Relaxed surfaces of La4Ni3O10 (Cmce)

Miller indices refer to the conventional cell with roughly a = 5.4 Å, b = 28.0 Å, c = 5.5 Å. A slab's termination, or an adsorbate's site, needn't be the most stable one. Unless it was free, the lattice is the bulk crystal's, which may come from another functional.

A (010) slab (8 La, 6 Ni and 20 O atoms, net moment 2.8 μB), relaxed in RPBE:
34
Lattice="5.4334 0 0 0 5.5541 0 0 0 28.2978" pbc="T T F"
O 2.826 3.117 7.91
O 0.11 5.209 7.91
La 5.204 2.887 8.324
La 2.488 5.44 8.324
O 3.848 1.151 9.766
O 1.132 1.621 9.766
Ni 0 0.027 10.089
Ni 2.716 2.746 10.089
O 4.331 3.912 10.317
O 1.614 4.414 10.317
O 5.383 0.379 12.093
O 2.666 2.394 12.093
La 0.201 2.794 12.17
La 2.918 5.533 12.17
O 4.289 3.95 13.827
O 1.572 4.376 13.827
Ni 2.716 2.775 14.129
Ni 0 5.552 14.129
O 3.861 1.173 14.431
O 1.144 1.599 14.431
La 2.515 0.017 16.088
La 5.231 2.756 16.088
O 2.766 3.156 16.165
O 0.05 5.171 16.165
O 3.819 1.135 17.94
O 1.102 1.637 17.94
Ni 2.716 2.804 18.169
Ni 0 5.523 18.169
O 4.301 3.928 18.492
O 1.584 4.398 18.492
La 2.945 0.11 19.934
La 0.228 2.663 19.934
O 5.323 0.34 20.348
O 2.606 2.432 20.348

A (010) slab with O added as an adsorbate (16 La, 12 Ni and 41 O atoms, net moment 1.8 μB), relaxed in RPBE with the first 36 atoms held:
69
Lattice="5.4334 5.5541 0 -5.4334 5.5541 0 0 0 28.2978" pbc="T T F"
O -2.607 3.117 6.66
O 2.826 3.117 6.66
O 0.11 5.209 6.66
O 0.11 10.763 6.66
La -0.229 2.887 7.074
La -2.946 5.44 7.074
La 2.488 5.44 7.074
La -0.229 8.441 7.074
O 1.132 1.621 8.516
O -1.585 6.705 8.516
O 3.848 6.705 8.516
O 1.132 7.175 8.516
Ni 0 0.027 8.839
Ni 0 5.581 8.839
Ni -2.717 8.3 8.839
Ni 2.716 8.3 8.839
O -1.103 3.912 9.067
O -3.82 4.414 9.067
O 1.614 4.414 9.067
O -1.103 9.467 9.067
O -0.05 0.379 10.843
O -0.05 5.933 10.843
O -2.767 7.948 10.843
O 2.666 7.948 10.843
La 0.201 2.794 10.92
La -2.515 5.533 10.92
La 2.918 5.533 10.92
La 0.201 8.348 10.92
O -1.145 3.95 12.577
O -3.862 4.376 12.577
O 1.572 4.376 12.577
O -1.145 9.505 12.577
Ni 0 5.552 12.879
Ni -2.717 8.329 12.879
Ni 2.716 8.329 12.879
Ni 0 11.106 12.879
O 3.852 6.72 13.127
O 1.148 1.592 13.155
O -1.557 6.739 13.152
O 1.148 7.159 13.159
La -2.91 5.545 14.781
La -0.194 8.327 14.829
La -0.15 2.712 14.925
O -2.629 3.089 14.887
O 2.726 3.178 14.918
O 0.089 5.137 14.948
La 2.549 5.601 14.879
O -0.025 10.778 14.862
O 1.239 1.502 16.544
O -1.558 6.707 16.493
O 3.879 6.742 16.601
O 1.106 7.166 16.626
Ni -2.712 8.324 16.84
Ni -2.697 2.786 16.877
O -3.874 4.349 16.889
Ni -5.429 5.55 16.859
Ni -0.028 5.524 16.859
O -1.13 9.484 17.048
O -1.114 3.926 17.203
O 1.634 4.449 17.248
La -2.727 5.552 18.516
La 0.059 8.212 18.584
O -2.623 7.891 18.748
O -0.265 5.854 18.789
O -5.311 5.633 18.894
La 3.119 5.851 18.857
O 2.489 8.219 18.914
La 0.626 3.402 19.127
O 1.93 4.645 20.289

A (010) slab (16 La, 12 Ni and 40 O atoms, net moment 4.7 μB), relaxed in RPBE with the first 36 atoms held:
68
Lattice="5.4334 5.5541 0 -5.4334 5.5541 0 0 0 28.2978" pbc="T T F"
O -2.607 3.117 6.66
O 2.826 3.117 6.66
O 0.11 5.209 6.66
O 0.11 10.763 6.66
La -0.229 2.887 7.074
La -2.946 5.44 7.074
La 2.488 5.44 7.074
La -0.229 8.441 7.074
O 1.132 1.621 8.516
O -1.585 6.705 8.516
O 3.848 6.705 8.516
O 1.132 7.175 8.516
Ni 0 0.027 8.839
Ni 0 5.581 8.839
Ni -2.717 8.3 8.839
Ni 2.716 8.3 8.839
O -1.103 3.912 9.067
O -3.82 4.414 9.067
O 1.614 4.414 9.067
O -1.103 9.467 9.067
O -0.05 0.379 10.843
O -0.05 5.933 10.843
O -2.767 7.948 10.843
O 2.666 7.948 10.843
La 0.201 2.794 10.92
La -2.515 5.533 10.92
La 2.918 5.533 10.92
La 0.201 8.348 10.92
O -1.145 3.95 12.577
O -3.862 4.376 12.577
O 1.572 4.376 12.577
O -1.145 9.505 12.577
Ni 0 5.552 12.879
Ni -2.717 8.329 12.879
Ni 2.716 8.329 12.879
Ni 0 11.106 12.879
O 1.143 1.593 13.182
O -1.561 6.71 13.178
O 3.864 6.722 13.181
O 1.136 7.132 13.184
La -0.21 2.732 14.839
La -2.918 5.561 14.824
La 2.523 5.553 14.835
La -0.2 8.305 14.825
O 2.776 3.145 14.912
O -2.671 3.152 14.911
O 0.044 10.724 14.885
O 0.041 5.166 14.967
O 1.098 1.61 16.689
O -1.593 6.657 16.688
O 3.835 6.681 16.672
O 1.085 7.154 16.686
Ni -2.715 2.806 16.904
Ni 2.722 2.803 16.907
Ni -0.001 5.52 16.925
Ni -0.006 11.083 16.905
O -1.115 3.952 17.238
O -3.878 4.405 17.229
O 1.569 4.418 17.222
O -1.126 9.51 17.23
La 0.236 2.667 18.68
La -2.519 5.664 18.653
La 2.939 5.688 18.667
La 0.222 8.242 18.654
O -0.079 5.867 18.991
O -0.12 0.365 19.132
O -2.818 7.988 19.079
O 2.591 8.008 19.08

A (010) slab with O2H added as an adsorbate (1 H, 16 La, 12 Ni and 42 O atoms, net moment 1.8 μB), relaxed in RPBE with the first 36 atoms held:
71
Lattice="5.4334 5.5541 0 -5.4334 5.5541 0 0 0 28.2978" pbc="T T F"
O -2.607 3.117 6.66
O 2.826 3.117 6.66
O 0.11 5.209 6.66
O 0.11 10.763 6.66
La -0.229 2.887 7.074
La -2.946 5.44 7.074
La 2.488 5.44 7.074
La -0.229 8.441 7.074
O 1.132 1.621 8.516
O -1.585 6.705 8.516
O 3.848 6.705 8.516
O 1.132 7.175 8.516
Ni 0 0.027 8.839
Ni 0 5.581 8.839
Ni -2.717 8.3 8.839
Ni 2.716 8.3 8.839
O -1.103 3.912 9.067
O -3.82 4.414 9.067
O 1.614 4.414 9.067
O -1.103 9.467 9.067
O -0.05 0.379 10.843
O -0.05 5.933 10.843
O -2.767 7.948 10.843
O 2.666 7.948 10.843
La 0.201 2.794 10.92
La -2.515 5.533 10.92
La 2.918 5.533 10.92
La 0.201 8.348 10.92
O -1.145 3.95 12.577
O -3.862 4.376 12.577
O 1.572 4.376 12.577
O -1.145 9.505 12.577
Ni 0 5.552 12.879
Ni -2.717 8.329 12.879
Ni 2.716 8.329 12.879
Ni 0 11.106 12.879
O 1.153 1.592 13.178
O -1.562 6.73 13.173
O 3.862 6.728 13.165
O 1.144 7.153 13.173
La -2.914 5.558 14.798
La -0.183 8.326 14.814
La -0.193 2.722 14.86
O -2.668 3.126 14.948
O 2.775 3.176 14.945
La 2.534 5.586 14.852
O 0.023 10.762 14.945
O 0.07 5.136 14.955
O 1.165 1.614 16.645
O -1.567 6.706 16.558
O 3.848 6.728 16.632
O 1.118 7.15 16.633
Ni -2.681 8.34 16.85
Ni 0.002 0.023 16.892
Ni -2.713 2.773 16.894
Ni -0.008 5.511 16.865
O -3.896 4.35 17.093
O -1.139 3.92 17.201
O 1.59 4.374 17.225
O -1.15 9.549 17.184
La -2.586 5.569 18.558
La 0.121 8.178 18.582
La 0.395 2.861 18.744
La 2.968 5.668 18.759
O -0.177 5.857 18.821
O -2.652 7.909 18.781
O 0.033 0.404 18.913
O 2.57 8.048 18.935
O 1.58 4.517 20.496
O 2.906 4.14 21.109
H 2.839 4.635 21.946

A (010) slab with O2H added as an adsorbate (1 H, 16 La, 12 Ni and 42 O atoms, net moment 1.6 μB), relaxed in RPBE with the first 36 atoms held:
71
Lattice="5.4334 5.5541 0 -5.4334 5.5541 0 0 0 28.2978" pbc="T T F"
O -2.607 3.117 6.66
O 2.826 3.117 6.66
O 0.11 5.209 6.66
O 0.11 10.763 6.66
La -0.229 2.887 7.074
La -2.946 5.44 7.074
La 2.488 5.44 7.074
La -0.229 8.441 7.074
O 1.132 1.621 8.516
O -1.585 6.705 8.516
O 3.848 6.705 8.516
O 1.132 7.175 8.516
Ni 0 0.027 8.839
Ni 0 5.581 8.839
Ni -2.717 8.3 8.839
Ni 2.716 8.3 8.839
O -1.103 3.912 9.067
O -3.82 4.414 9.067
O 1.614 4.414 9.067
O -1.103 9.467 9.067
O -0.05 0.379 10.843
O -0.05 5.933 10.843
O -2.767 7.948 10.843
O 2.666 7.948 10.843
La 0.201 2.794 10.92
La -2.515 5.533 10.92
La 2.918 5.533 10.92
La 0.201 8.348 10.92
O -1.145 3.95 12.577
O -3.862 4.376 12.577
O 1.572 4.376 12.577
O -1.145 9.505 12.577
Ni 0 5.552 12.879
Ni -2.717 8.329 12.879
Ni 2.716 8.329 12.879
Ni 0 11.106 12.879
O 1.155 1.596 13.159
O -1.564 6.743 13.169
O 3.866 6.73 13.165
O 1.151 7.154 13.179
La -2.894 5.536 14.789
La 2.521 5.593 14.841
La -0.203 8.339 14.804
La -0.164 2.71 14.87
O -2.639 3.13 14.931
O 2.717 3.158 14.894
O 0.064 5.123 14.937
O 0.055 10.788 14.917
O -1.574 6.693 16.526
O 3.831 6.715 16.638
O 1.121 7.178 16.592
O 1.142 1.612 16.752
Ni -0.004 5.542 16.844
Ni -2.691 8.349 16.849
Ni -2.709 2.775 16.887
Ni 5.417 5.565 16.899
O -3.876 4.37 17.106
O -1.138 9.529 17.067
O -1.159 3.953 17.209
O 1.558 4.381 17.212
La -2.526 5.629 18.55
La 0.146 8.286 18.578
La 2.852 5.624 18.735
La 0.241 2.787 18.774
O -0.124 5.96 18.766
O -0.092 0.256 18.925
O -2.506 7.963 18.874
O 2.616 8.019 18.913
H 2.422 2.75 20.45
O 1.278 4.285 20.377
O 1.725 3.06 21.105

A (010) slab (16 La, 12 Ni and 40 O atoms, net moment 5.5 μB), relaxed in RPBE with the first 36 atoms held:
68
Lattice="5.4334 5.5541 0 -5.4334 5.5541 0 0 0 28.2978" pbc="T T F"
O -2.607 3.117 6.66
O 2.826 3.117 6.66
O 0.11 5.209 6.66
O 0.11 10.763 6.66
La -0.229 2.887 7.074
La -2.946 5.44 7.074
La 2.488 5.44 7.074
La -0.229 8.441 7.074
O 1.132 1.621 8.516
O -1.585 6.705 8.516
O 3.848 6.705 8.516
O 1.132 7.175 8.516
Ni 0 0.027 8.839
Ni 0 5.581 8.839
Ni -2.717 8.3 8.839
Ni 2.716 8.3 8.839
O -1.103 3.912 9.067
O -3.82 4.414 9.067
O 1.614 4.414 9.067
O -1.103 9.467 9.067
O -0.05 0.379 10.843
O -0.05 5.933 10.843
O -2.767 7.948 10.843
O 2.666 7.948 10.843
La 0.201 2.794 10.92
La -2.515 5.533 10.92
La 2.918 5.533 10.92
La 0.201 8.348 10.92
O -1.145 3.95 12.577
O -3.862 4.376 12.577
O 1.572 4.376 12.577
O -1.145 9.505 12.577
Ni 0 5.552 12.879
Ni -2.717 8.329 12.879
Ni 2.716 8.329 12.879
Ni 0 11.106 12.879
O 1.145 1.598 13.185
O -1.572 6.728 13.184
O 3.861 6.728 13.184
O 1.144 7.152 13.184
La -0.201 2.754 14.839
La -2.916 5.571 14.838
La 2.515 5.57 14.839
La -0.2 8.311 14.837
O -2.667 3.155 14.922
O 2.767 3.155 14.923
O 0.05 5.17 14.924
O 0.05 10.727 14.921
O 1.106 1.632 16.695
O -1.61 6.692 16.694
O 3.822 6.692 16.694
O 1.106 7.188 16.694
Ni -2.719 2.802 16.921
Ni 2.717 2.802 16.921
Ni -0.001 5.523 16.922
Ni -0.001 11.078 16.92
O -1.137 3.93 17.243
O -3.853 4.395 17.242
O 1.581 4.394 17.243
O -1.134 9.487 17.242
La 0.219 2.662 18.683
La -2.501 5.663 18.682
La 2.935 5.666 18.683
La 0.215 8.215 18.682
O -0.111 0.337 19.096
O -0.11 5.885 19.089
O -2.823 7.991 19.091
O 2.602 7.991 19.094
